Relaxed structures from a DFT study of these cases:
- tetrakis(dimethylamido)hafnium adsorbed on a full inhibitor layer of butanethiol (bound by BuSH + OH* → C4H9S* + H2O; 4.1 per nm²) on amorphous MoO3 with 4.1 OH per nm² (a model of molybdenum's native oxide)
- the reaction Hf(NMe2)4 → Hf(NMe2)3* + NMe2* (Hf(NMe2)4 = tetrakis(dimethylamido)hafnium) at a full inhibitor layer of butanethiol (bound by BuSH + OH* → C4H9S* + H2O; 4.1 per nm²) on amorphous MoO3 with 4.1 OH per nm² (a model of molybdenum's native oxide)
- the reaction [C4H9S]* + Hf(NMe2)4 → NMe2* + [C4H9S]Hf(NMe2)3 (Hf(NMe2)4 = tetrakis(dimethylamido)hafnium) at a full inhibitor layer of butanethiol (bound by BuSH + OH* → C4H9S* + H2O; 4.1 per nm²) on amorphous MoO3 with 4.1 OH per nm² (a model of molybdenum's native oxide)
- tetrakis(dimethylamido)hafnium adsorbed on a full inhibitor layer of butanethiol (bound by BuSH + OH* → C4H9S* + H2O; 4.1 per nm²), less one molecule per cell, on amorphous MoO3 with 4.1 OH per nm² (a model of molybdenum's native oxide)
- the reaction Hf(NMe2)4 → Hf(NMe2)3* + NMe2* (Hf(NMe2)4 = tetrakis(dimethylamido)hafnium) at a full inhibitor layer of butanethiol (bound by BuSH + OH* → C4H9S* + H2O; 4.1 per nm²), less one molecule per cell, on amorphous MoO3 with 4.1 OH per nm² (a model of molybdenum's native oxide)
- the reaction O-H* + Hf(NMe2)4 → O-Hf(NMe2)3* + HNMe2 (Hf(NMe2)4 = tetrakis(dimethylamido)hafnium) at a full inhibitor layer of butanethiol (bound by BuSH + OH* → C4H9S* + H2O; 4.1 per nm²), less one molecule per cell, on amorphous MoO3 with 4.1 OH per nm² (a model of molybdenum's native oxide)
- the reaction [C4H9S]* + Hf(NMe2)4 → NMe2* + [C4H9S]Hf(NMe2)3 (Hf(NMe2)4 = tetrakis(dimethylamido)hafnium) at a full inhibitor layer of butanethiol (bound by BuSH + OH* → C4H9S* + H2O; 4.1 per nm²), less one molecule per cell, on amorphous MoO3 with 4.1 OH per nm² (a model of molybdenum's native oxide)

They can include metastable forms and reference structures, such as a clean host or a free molecule. Learned potentials proposed many of the starting structures, and made any amorphous part.

A molecule (C10H27HfN3S), relaxed in r2SCAN+rVV10:
42
C10H27HfN3S
C -3.721 -3.244 0.197
C -3.56 -1.962 -0.609
C -2.752 -0.905 0.136
C -2.531 0.349 -0.693
S -1.587 1.655 0.193
H -4.302 -3.992 -0.344
H -2.747 -3.682 0.43
H -4.227 -3.048 1.145
H -4.545 -1.556 -0.863
H -3.069 -2.187 -1.564
H -3.259 -0.635 1.068
H -1.778 -1.317 0.425
H -3.488 0.804 -0.957
H -2.031 0.103 -1.633
Hf 0.763 0.907 0.108
C 1.623 3.259 -1.44
N 1.774 1.817 -1.383
C 2.572 1.302 -2.47
H 1.125 3.583 -2.365
H 1.011 3.621 -0.605
H 2.595 3.769 -1.382
H 2.674 0.219 -2.392
H 3.583 1.734 -2.465
H 2.127 1.534 -3.449
C 2.622 2.432 2.177
N 1.565 1.504 1.852
C 0.946 0.924 3.03
H 3.056 2.847 1.266
H 3.428 1.943 2.743
H 2.252 3.264 2.792
H 0.129 0.248 2.747
H 1.666 0.347 3.627
H 0.509 1.696 3.679
C 1.226 -2.179 0.783
N 0.875 -1.096 -0.104
C 0.463 -1.564 -1.414
H 2.053 -2.779 0.38
H 1.535 -1.791 1.755
H 0.377 -2.861 0.943
H 0.219 -0.72 -2.073
H 1.258 -2.139 -1.91
H -0.43 -2.205 -1.36
